Relaxed structures: Pc Ag2ZnSiS4(010) on I-42d CuInS2(101)

2 cells of Ag2ZnSiS4(010) on 3 of CuInS2(101), with [201] along [1-3-1]; the film is strained by +5.0% and −3.3% in the plane and −1.3% along its normal. The learned potential PET-MAD placed the film on the substrate, for up to three pairs of terminations. DFT then relaxed up to 6 Å on each side of the interface, with the rest of the substrate held and the rest of the film rigid, and the same atoms of each slab alone.

The interface (24 Ag, 30 Cu, 30 In, 108 S, 12 Si and 12 Zn atoms), relaxed in r2SCAN+rVV10:
216
Lattice="8.2456 6.1944 0 -8.2456 6.1944 0 0 0 56" pbc="T T F"
S -4.144 5.666 6.531
S 1.353 5.666 6.531
S 6.85 5.666 6.531
S -1.138 3.288 7.732
S 4.359 3.288 7.732
S 1.611 9.483 7.732
In -5.107 7.411 7.816
In 0.39 7.411 7.816
In 5.887 7.411 7.816
In -2.731 5.019 8.397
In 2.766 5.019 8.397
In 0.017 11.214 8.397
S -6.98 7.021 9.314
S -1.483 7.021 9.314
S 4.014 7.021 9.314
Cu -0.102 2.672 9.672
Cu -2.851 8.867 9.672
Cu 2.646 8.867 9.672
S -4.26 4.461 10.316
S 1.237 4.461 10.316
S -1.512 10.655 10.316
Cu -5.479 6.309 10.918
Cu 0.018 6.309 10.918
Cu 5.515 6.309 10.918
S -1.388 1.922 11.427
S -4.137 8.117 11.427
S 1.36 8.117 11.427
In -2.748 3.852 12.175
In 2.748 3.852 12.175
In 0 10.046 12.175
S -6.712 5.705 12.791
S -1.215 5.705 12.791
S 4.282 5.705 12.791
In 0 1.364 13.407
In -2.748 7.559 13.407
In 2.748 7.559 13.407
S -4.123 3.289 14.166
S 1.374 3.289 14.166
S -1.374 9.483 14.166
Cu -5.497 5.071 14.639
Cu 0 5.071 14.639
Cu 5.497 5.071 14.639
S -4.282 6.925 15.254
S 1.215 6.925 15.254
S 6.712 6.925 15.254
Cu -2.748 2.584 15.87
Cu 2.748 2.584 15.87
Cu 0 8.778 15.87
S -1.374 4.367 16.343
S 4.123 4.367 16.343
S 1.374 10.561 16.343
In 0 0.097 17.102
In -2.748 6.291 17.102
In 2.749 6.291 17.102
S 1.534 1.95 17.718
S -1.215 8.144 17.718
S 4.282 8.144 17.718
In 0 3.803 18.333
In -2.748 9.998 18.333
In 2.748 9.998 18.333
S -4.123 5.728 19.092
S 1.374 5.728 19.092
S 6.871 5.728 19.092
Cu -5.497 7.51 19.565
Cu 0 7.51 19.565
Cu 5.497 7.51 19.565
S -1.534 3.17 20.181
S 3.963 3.17 20.181
S 1.215 9.364 20.181
Cu -2.748 5.023 20.797
Cu 2.748 5.023 20.797
Cu 0 11.217 20.797
S -6.871 6.806 21.269
S -1.374 6.806 21.269
S 4.123 6.806 21.269
In 0 2.536 22.028
In -2.748 8.73 22.028
In 2.748 8.73 22.028
S -3.963 4.389 22.644
S 1.534 4.389 22.644
S -1.215 10.584 22.644
In -5.497 6.243 23.26
In 0 6.243 23.26
In 5.497 6.243 23.26
S -1.374 1.972 24.018
S -4.123 8.167 24.018
S 1.374 8.167 24.018
Cu -2.748 3.755 24.491
Cu 2.748 3.755 24.491
Cu 0 9.95 24.491
S -7.031 5.609 25.107
S -1.534 5.609 25.107
S 3.963 5.609 25.107
Cu -0.014 1.254 25.72
Cu 2.757 7.47 25.712
Cu -2.757 7.46 25.777
S 1.367 3.03 26.177
S -1.322 9.226 26.231
S 4.129 9.241 26.176
In -0.032 4.928 26.931
In 5.518 4.936 26.902
In -5.433 4.998 26.929
S 1.434 6.841 27.48
S 6.993 6.823 27.556
S -3.925 6.838 27.7
In -2.816 2.444 28.237
In 2.678 2.43 28.198
In 0.063 8.76 28.264
S 4.073 4.389 28.843
S -1.513 4.479 28.845
Cu 3.035 6.337 28.898
Cu -7.899 6.42 29.037
S 1.5 10.702 29.011
Cu -2.758 6.297 29.661
S 3.872 8.052 29.994
S 1.242 1.939 30.153
S -1.356 8.099 30.158
Cu 0.007 3.758 30.299
Cu -4.99 3.984 30.375
Cu -2.849 9.708 30.454
S -3.659 5.264 31.657
S -0.079 5.231 32.075
Zn -0.108 7.593 32.142
S -0.222 11.338 32.084
S 4.541 4.663 32.205
Zn 0.176 1.211 32.263
Ag -3.851 7.718 32.329
Ag 4.222 7.125 32.353
S -1.846 2.353 32.536
Si -1.956 4.47 32.793
Ag 2.182 10.688 32.899
S 2.01 8.113 33.204
Si -1.879 10.576 33.223
S 2.087 1.95 33.328
Ag 2.031 4.467 33.264
S -1.721 8.47 33.503
S -2.08 4.949 34.893
Ag 6.123 7.689 34.883
S 6.284 5.211 35.191
S -5.883 5.409 35.343
Si 2.154 7.551 35.283
Si -6.069 7.539 35.36
S 2.308 5.445 35.562
Ag -1.999 7.338 35.782
Ag 0.064 4.396 36.139
S 3.955 8.335 36.121
Zn -3.971 4.437 36.17
Zn 4.337 4.49 36.176
S -4.309 8.381 36.209
Ag 0.219 10.642 36.192
S 0.342 1.886 36.297
S 0.414 8.167 36.36
S -3.716 5.001 38.453
S 4.529 5.001 38.453
Zn 0.19 1.346 38.578
S -0.112 5.238 38.605
Ag -3.989 7.485 38.563
Zn 0.19 7.541 38.578
Ag 4.256 7.485 38.563
S -0.112 11.433 38.605
S -1.782 2.318 39.281
S -1.782 8.513 39.281
Si -1.904 4.435 39.428
Si -1.904 10.629 39.428
Ag 2.169 4.461 39.582
Ag 2.168 10.655 39.582
S 2.117 1.938 39.731
S 2.117 8.133 39.731
S -2.014 5.038 41.474
S 6.232 5.038 41.474
Ag -1.933 7.561 41.632
Ag 6.313 7.561 41.632
Si -6.021 7.533 41.778
Si 2.225 7.533 41.778
S -5.906 5.417 41.928
S 2.339 5.417 41.928
Zn -3.936 4.441 42.631
Ag 0.127 4.396 42.638
Zn 4.309 4.441 42.631
S -4.228 8.333 42.6
S 4.018 8.333 42.6
Ag 0.127 10.59 42.638
S 0.416 1.912 42.758
S 0.416 8.106 42.758
S -3.727 5.005 44.894
S 4.519 5.005 44.894
Zn 0.224 1.375 45.037
S -0.076 5.25 45.034
Ag -3.973 7.505 45.01
Ag 4.273 7.505 45.01
Zn 0.224 7.569 45.037
S -0.076 11.444 45.034
S -1.771 2.326 45.73
S -1.771 8.521 45.73
Si -1.885 4.454 45.828
Si -1.885 10.649 45.828
S 2.145 1.909 46.214
Ag 2.145 4.444 46.158
S 2.145 8.103 46.214
Ag 2.145 10.638 46.158
S -2.055 5.165 47.849
S 6.191 5.165 47.849
Ag -1.518 1.535 48.19
Ag -1.518 7.729 48.19
Si -5.965 7.551 48.314
Si 2.28 7.551 48.314
Zn -4.055 4.215 48.399
Zn 4.19 4.215 48.399
S -5.954 5.405 48.541
S 2.292 5.405 48.541
Ag 0.06 4.082 48.571
Ag 0.06 10.277 48.571
S -4.091 8.27 49.041
S 4.155 8.27 49.041
S 0.624 1.881 49.488
S 0.624 8.075 49.488

The strained slab of Pc Ag2ZnSiS4(010) alone (24 Ag, 48 S, 12 Si and 12 Zn atoms), relaxed in r2SCAN+rVV10:
96
Lattice="8.2456 6.1944 0 -8.2456 6.1944 0 0 0 32" pbc="T T F"
S -3.514 4.983 7.123
S 4.729 4.984 7.124
S 0.03 5.179 7.57
S 0.03 11.372 7.572
Ag -4.042 7.196 8.032
Ag 4.204 7.197 8.032
S -1.832 2.319 8.06
S -1.834 8.513 8.059
Zn 0.063 1.124 8.214
Zn 0.063 7.32 8.213
Si -1.852 4.466 8.294
Si -1.853 10.66 8.294
Ag -5.644 4.633 8.432
Ag 2.594 4.634 8.427
S 2.08 2.067 8.744
S 2.08 8.263 8.744
S -1.98 5.024 10.39
S 6.265 5.024 10.391
Ag -1.963 7.561 10.439
Ag 6.281 7.56 10.44
Si -6 7.563 10.768
Si 2.245 7.563 10.767
S -5.888 5.437 10.877
S 2.358 5.437 10.875
Ag 0.158 4.422 11.583
Zn -3.893 4.479 11.567
Zn 4.352 4.479 11.567
S -4.188 8.351 11.561
S 4.057 8.351 11.561
Ag 0.157 10.616 11.583
S 0.407 1.922 11.71
S 0.407 8.117 11.71
S -3.707 5.008 13.849
S 4.539 5.009 13.849
Zn 0.2 1.353 13.974
S -0.102 5.245 14.001
Ag -3.98 7.492 13.96
Zn 0.2 7.548 13.974
Ag 4.266 7.492 13.96
S -0.102 11.44 14.001
S -1.773 2.326 14.677
S -1.773 8.52 14.677
Si -1.894 4.442 14.824
Si -1.894 10.636 14.824
Ag 2.178 4.468 14.978
Ag 2.178 10.662 14.978
S 2.126 1.945 15.127
S 2.126 8.14 15.127
S -2.004 5.045 16.87
S 6.241 5.045 16.87
Ag -1.924 7.568 17.028
Ag 6.322 7.568 17.028
Si -6.011 7.54 17.174
Si 2.234 7.54 17.174
S -5.897 5.424 17.325
S 2.349 5.424 17.325
Zn -3.927 4.448 18.027
Ag 0.137 4.403 18.034
Zn 4.319 4.448 18.027
S -4.218 8.34 17.996
S 4.027 8.34 17.996
Ag 0.137 10.597 18.034
S 0.425 1.919 18.154
S 0.425 8.113 18.154
S -3.718 5.012 20.29
S 4.528 5.012 20.29
Zn 0.234 1.382 20.433
S -0.066 5.257 20.43
Ag -3.963 7.513 20.406
Ag 4.282 7.513 20.406
Zn 0.234 7.576 20.433
S -0.066 11.451 20.43
S -1.762 2.334 21.125
S -1.761 8.528 21.125
Si -1.875 4.461 21.224
Si -1.875 10.656 21.224
S 2.155 1.916 21.61
Ag 2.154 4.451 21.554
S 2.155 8.11 21.61
Ag 2.154 10.645 21.554
S -2.045 5.172 23.245
S 6.2 5.172 23.245
Ag -1.508 1.542 23.586
Ag -1.508 7.736 23.586
Si -5.956 7.558 23.71
Si 2.29 7.558 23.71
Zn -4.046 4.222 23.795
Zn 4.2 4.222 23.795
S -5.944 5.412 23.937
S 2.301 5.412 23.937
Ag 0.07 4.089 23.966
Ag 0.07 10.284 23.966
S -4.081 8.277 24.437
S 4.165 8.277 24.437
S 0.634 1.888 24.884
S 0.634 8.082 24.884
